Zr2LiC (Cmcm)

This crystal was modelled from Zr2ZnC (Cmcm; itself a constructed crystal) by replacing Zn by Li.

We optimised the atoms and lattice with plane-wave r2SCAN in VASP, keeping the symmetry. For comparison we relaxed it with PBEsol (VASP) and the machine-learned potential MACE-MPA-0.

Computing times, on virtual CPUs of a shared Intel Xeon server
Method | k-points | One run
r2SCAN (VASP) | 11×8×11 | not given
r2SCAN (GPAW) | 11×8×11 | 25 min on 8 CPUs
PBEsol (VASP) | 11×8×11 | not given
MACE-MPA-0 | n/a | under 1 s on 1 CPU
One run is the wall time to compute the 8-atom cell from scratch, at fixed geometry with those k-points, plus any analysis of its bands, orbitals and charges, which differs between methods.

The formation energy's elemental references include diamond-cubic C. The density of states is a broadened average over interpolated bands, and can be 20% or more from the value at the Fermi level itself.

The crystal is orthorhombic (Cmcm). Its primitive cell in POSCAR format:
Zr2LiC
1.0
3.2932 0 0
0 0 4.6702
1.6466 -9.4364 0
C Li Zr
2 2 4
Direct
0.7003 0.75 0.5994
0.2997 0.25 0.4006
0.4577 0.75 0.0845
0.5423 0.25 0.9155
0.1209 0.75 0.7582
0.8791 0.25 0.2418
0.2876 0.75 0.4248
0.7124 0.25 0.5752

Formation energy (eV/atom): r2SCAN gives −0.439, PBEsol gives −0.381, MACE-MPA-0 gives −0.379
Volume per atom (Å³): r2SCAN gives 18.14, PBEsol gives 17.57, MACE-MPA-0 gives 17.54
Bulk modulus (GPa): MACE-MPA-0 gives 63
Density of states at E_F (states/eV per atom): r2SCAN gives 0.70, PBEsol gives 0.77

It has no band gap in r2SCAN, and the states at the Fermi level are mainly Zr d.

At 0 K, MACE-MPA-0 finds no imaginary vibration in a supercell of 64 atoms.